Relaxed structures: P-3m1 Mg3Sb2(0001) on I41/amd TiO2(112)

5 cells of Mg3Sb2(0001) on 3 of TiO2(112), with [1-100] along [3-1-1]; the film is strained by +0.9% and −3.4% in the plane and +0.9% along its normal. The learned potential PET-MAD placed the film on the substrate, for up to three pairs of terminations. DFT then relaxed up to 6 Å on each side of the interface, with the rest of the substrate held and the rest of the film rigid, and the same atoms of each slab alone.

The interface (60 Mg, 96 O, 40 Sb and 48 Ti atoms), relaxed in r2SCAN+rVV10:
244
Lattice="5.3533 5.4594 0 -10.7065 5.4594 0 0 0 60.48" pbc="T T F"
O -0.078 2.22 6.756
O -6.616 4.95 6.758
O -1.263 4.95 6.758
O 4.09 4.95 6.758
O -5.431 7.679 6.756
O -0.078 7.679 6.756
Ti -1.125 1.005 7.743
Ti -5.57 3.733 7.743
Ti -0.217 3.733 7.743
Ti -6.478 6.464 7.743
Ti -1.125 6.464 7.743
Ti -5.57 9.193 7.743
O 0.067 0.151 8.737
O -1.406 2.88 8.738
O -5.286 5.611 8.737
O 0.067 5.611 8.737
O -6.759 8.339 8.738
O -1.406 8.339 8.738
O -4.019 3.515 9
O 1.334 3.515 9
O -8.027 6.245 8.998
O -2.674 6.245 8.998
O 2.68 6.245 8.998
O -4.019 8.975 9
Ti -2.759 2.453 10.025
Ti -9.287 5.182 10.022
Ti -3.934 5.182 10.022
Ti 1.419 5.182 10.022
Ti -8.112 7.912 10.025
Ti -2.759 7.912 10.025
O 1.326 1.464 10.991
O -8.019 4.193 10.992
O -2.665 4.193 10.992
O 2.688 4.193 10.992
O -4.028 6.923 10.991
O 1.326 6.923 10.991
O -1.363 2.121 11.376
O -5.33 4.851 11.375
O 0.023 4.851 11.375
O -6.716 7.58 11.376
O -1.363 7.58 11.376
O -5.33 10.311 11.375
Ti 0 1.102 12.337
Ti -6.692 3.832 12.337
Ti -1.338 3.832 12.337
Ti -5.353 6.561 12.337
Ti 0 6.562 12.337
Ti -6.692 9.291 12.337
O -5.353 2.831 13.31
O 0 2.831 13.31
O -6.692 5.561 13.31
O -1.338 5.561 13.31
O 4.015 5.561 13.31
O -5.353 8.291 13.31
O -2.677 3.52 13.697
O 2.677 3.52 13.697
O -9.368 6.25 13.697
O -4.015 6.25 13.697
O 1.338 6.249 13.697
O -2.677 8.979 13.697
Ti -4.015 2.519 14.67
Ti 1.338 2.519 14.67
Ti -8.03 5.249 14.67
Ti -2.677 5.249 14.67
Ti 2.677 5.249 14.67
Ti -4.015 7.979 14.67
O -2.677 1.519 15.643
O -4.015 4.249 15.643
O 1.338 4.249 15.643
O -8.03 6.979 15.643
O -2.677 6.979 15.643
O -4.015 9.708 15.643
O 0 2.208 16.03
O -6.692 4.937 16.03
O -1.338 4.937 16.03
O 4.015 4.937 16.03
O -5.353 7.667 16.03
O 0 7.667 16.03
Ti -1.338 1.207 17.003
Ti -5.353 3.937 17.003
Ti 0 3.937 17.003
Ti -6.692 6.667 17.003
Ti -1.338 6.667 17.003
Ti -5.353 9.396 17.003
O 0 0.207 17.976
O -1.338 2.937 17.976
O -5.353 5.666 17.976
O 0 5.666 17.976
O -6.692 8.396 17.976
O -1.338 8.396 17.976
O -4.015 3.625 18.363
O 1.338 3.625 18.363
O -8.03 6.355 18.363
O -2.677 6.355 18.363
O 2.677 6.355 18.363
O -4.015 9.084 18.363
Ti -2.677 2.625 19.336
Ti -9.368 5.354 19.336
Ti -4.015 5.354 19.336
Ti 1.338 5.354 19.336
Ti -8.03 8.084 19.336
Ti -2.677 8.084 19.336
O 1.309 1.62 20.325
O -8 4.348 20.332
O -2.653 4.342 20.32
O 2.741 4.352 20.284
O -4.032 7.07 20.341
O 1.316 7.068 20.342
O -1.368 2.235 20.704
O 0.038 4.965 20.718
O -6.705 7.703 20.729
O -1.349 7.727 20.731
O -5.325 10.442 20.711
O -5.325 4.992 20.757
Ti -0.056 1.254 21.625
Ti -1.294 3.998 21.611
Ti -0.038 6.735 21.648
Ti -6.625 9.453 21.627
Ti -6.648 4.014 21.652
Ti -5.404 6.742 21.665
O -0.096 2.896 22.738
O -1.316 5.622 22.685
O -5.396 2.901 22.764
O 2.631 3.611 22.825
O 4.059 5.625 22.754
O -6.664 5.665 22.816
O -5.353 8.389 22.761
O -9.369 6.294 22.934
O -2.685 3.566 22.961
O -4.027 6.341 23.005
O 1.299 6.292 23.023
O -2.659 9.074 22.979
Ti 1.453 2.749 23.8
Ti -3.886 2.716 23.942
Ti -2.806 5.412 23.876
Ti 2.562 5.436 23.945
Ti -3.798 8.15 23.923
Ti -8.191 5.497 23.997
O -2.503 6.887 24.924
O -2.719 1.542 24.964
O 1.618 4.157 25.014
O -4.002 4.295 24.958
O -8.297 7.074 25.007
O -3.912 9.643 25.028
Mg 2.173 2.884 26.635
Mg -5.033 4.831 26.599
Mg -1.538 6.498 26.671
Mg -2.325 1.774 26.867
Mg -4.25 9.547 26.977
Sb -0.555 3.804 27.574
Sb -7.541 5.774 27.847
Sb 3.899 4.771 27.859
Sb 0.501 7.881 27.971
Sb -3.892 6.928 28.11
Mg 0.011 1.367 29.366
Mg -2.952 4.336 29.428
Mg 1.225 5.376 29.383
Mg -6.288 7.791 29.546
Mg -1.907 8.777 29.515
Sb -2.346 1.743 31.193
Sb 1.927 2.833 31.153
Sb -5.529 5.016 31.248
Sb -1.259 6.103 31.209
Sb -4.459 9.403 31.236
Mg -4.819 2.519 32.217
Mg -0.536 3.611 32.217
Mg 3.747 4.703 32.217
Mg -8.03 5.795 32.217
Mg -3.748 6.887 32.217
Mg -2.336 1.732 34.122
Mg 1.947 2.824 34.122
Mg -5.548 5.007 34.122
Mg -1.265 6.099 34.122
Mg -4.477 9.375 34.122
Sb -4.82 2.509 35.151
Sb -0.538 3.6 35.151
Sb 3.745 4.692 35.151
Sb -8.032 5.784 35.151
Sb -3.75 6.876 35.151
Mg 0.17 1.033 36.803
Mg -3.042 4.309 36.803
Mg 1.241 5.401 36.803
Mg -6.254 7.585 36.803
Mg -1.971 8.676 36.803
Sb -2.334 1.744 38.456
Sb 1.948 2.836 38.456
Sb -5.546 5.02 38.456
Sb -1.264 6.112 38.456
Sb -4.475 9.387 38.456
Mg -4.819 2.519 39.485
Mg -0.536 3.611 39.485
Mg 3.747 4.703 39.485
Mg -8.03 5.795 39.485
Mg -3.748 6.887 39.485
Mg -2.336 1.732 41.39
Mg 1.947 2.824 41.39
Mg -5.548 5.007 41.39
Mg -1.265 6.099 41.39
Mg -4.477 9.375 41.39
Sb -4.82 2.509 42.419
Sb -0.538 3.6 42.419
Sb 3.745 4.692 42.419
Sb -8.032 5.784 42.419
Sb -3.75 6.876 42.419
Mg 0.17 1.033 44.071
Mg -3.042 4.309 44.071
Mg 1.241 5.401 44.071
Mg -6.254 7.585 44.071
Mg -1.971 8.676 44.071
Sb -2.334 1.744 45.724
Sb 1.948 2.836 45.724
Sb -5.546 5.02 45.724
Sb -1.264 6.112 45.724
Sb -4.475 9.387 45.724
Mg -4.819 2.519 46.753
Mg -0.536 3.611 46.753
Mg 3.747 4.703 46.753
Mg -8.03 5.795 46.753
Mg -3.748 6.887 46.753
Mg -2.336 1.732 48.658
Mg 1.947 2.824 48.658
Mg -5.548 5.007 48.658
Mg -1.265 6.099 48.658
Mg -4.477 9.375 48.658
Sb -4.822 2.504 49.69
Sb -0.539 3.596 49.69
Sb 3.743 4.688 49.69
Sb -8.034 5.78 49.69
Sb -3.751 6.872 49.69
Mg 0.168 1.009 51.284
Mg -3.044 4.285 51.284
Mg 1.238 5.377 51.284
Mg -6.256 7.56 51.284
Mg -1.974 8.652 51.284
Sb -2.357 1.646 53.028
Sb 1.926 2.738 53.028
Sb -5.569 4.922 53.028
Sb -1.286 6.014 53.028
Sb -4.498 9.289 53.028
Mg -0.558 3.519 53.798
Mg 3.725 4.611 53.798
Mg -8.053 5.703 53.798
Mg -3.77 6.795 53.798
Mg 0.513 7.887 53.798

The strained slab of P-3m1 Mg3Sb2(0001) alone (60 Mg and 40 Sb atoms), relaxed in r2SCAN+rVV10:
100
Lattice="5.3533 5.4594 0 -10.7065 5.4594 0 0 0 40.32" pbc="T T F"
Mg -2.293 1.808 6.784
Mg 1.99 2.899 6.787
Mg -5.505 5.086 6.786
Mg -1.222 6.176 6.788
Mg -4.434 9.454 6.782
Sb -4.775 2.59 7.524
Sb -0.492 3.68 7.526
Sb 3.79 4.773 7.526
Sb -7.987 5.864 7.529
Sb -3.705 6.96 7.524
Mg 0.226 0.969 9.284
Mg -2.984 4.242 9.284
Mg 1.298 5.335 9.285
Mg -6.195 7.521 9.284
Mg -1.916 8.615 9.282
Sb -2.293 1.677 10.921
Sb 1.99 2.77 10.921
Sb -5.505 4.953 10.921
Sb -1.223 6.045 10.92
Sb -4.435 9.321 10.921
Mg -4.778 2.449 11.946
Mg -0.495 3.541 11.946
Mg 3.787 4.633 11.946
Mg -7.99 5.724 11.946
Mg -3.707 6.816 11.946
Mg -2.295 1.661 13.851
Mg 1.988 2.753 13.851
Mg -5.507 4.937 13.851
Mg -1.224 6.029 13.851
Mg -4.436 9.304 13.851
Sb -4.779 2.438 14.88
Sb -0.497 3.53 14.88
Sb 3.786 4.622 14.88
Sb -7.991 5.713 14.88
Sb -3.709 6.805 14.88
Mg 0.211 0.963 16.532
Mg -3.001 4.238 16.532
Mg 1.281 5.33 16.532
Mg -6.213 7.514 16.532
Mg -1.93 8.606 16.532
Sb -2.293 1.673 18.184
Sb 1.989 2.765 18.184
Sb -5.505 4.949 18.184
Sb -1.223 6.041 18.184
Sb -4.435 9.316 18.184
Mg -4.778 2.449 19.214
Mg -0.495 3.541 19.214
Mg 3.787 4.633 19.214
Mg -7.99 5.724 19.214
Mg -3.707 6.816 19.214
Mg -2.295 1.661 21.119
Mg 1.988 2.753 21.119
Mg -5.507 4.937 21.119
Mg -1.224 6.029 21.119
Mg -4.436 9.304 21.119
Sb -4.779 2.438 22.148
Sb -0.497 3.53 22.148
Sb 3.786 4.622 22.148
Sb -7.991 5.713 22.148
Sb -3.709 6.805 22.148
Mg 0.211 0.963 23.8
Mg -3.001 4.238 23.8
Mg 1.281 5.33 23.8
Mg -6.213 7.514 23.8
Mg -1.93 8.606 23.8
Sb -2.293 1.673 25.452
Sb 1.989 2.765 25.452
Sb -5.505 4.949 25.452
Sb -1.223 6.041 25.452
Sb -4.435 9.316 25.452
Mg -4.778 2.449 26.482
Mg -0.495 3.541 26.482
Mg 3.787 4.633 26.482
Mg -7.99 5.724 26.482
Mg -3.707 6.816 26.482
Mg -2.295 1.661 28.387
Mg 1.988 2.753 28.387
Mg -5.507 4.937 28.387
Mg -1.224 6.029 28.387
Mg -4.436 9.304 28.387
Sb -0.498 3.526 29.419
Sb 3.784 4.617 29.419
Sb -7.993 5.709 29.419
Sb -3.71 6.801 29.419
Sb 0.572 7.893 29.419
Mg 0.208 0.938 31.013
Mg -3.003 4.214 31.013
Mg 1.279 5.306 31.013
Mg -6.215 7.49 31.013
Mg -1.933 8.582 31.013
Sb -2.316 1.576 32.757
Sb 1.967 2.667 32.757
Sb -5.528 4.851 32.757
Sb -1.245 5.943 32.757
Sb -4.457 9.219 32.757
Mg -0.517 3.449 33.527
Mg 3.765 4.54 33.527
Mg -8.012 5.632 33.527
Mg -3.729 6.724 33.527
Mg 0.553 7.816 33.527
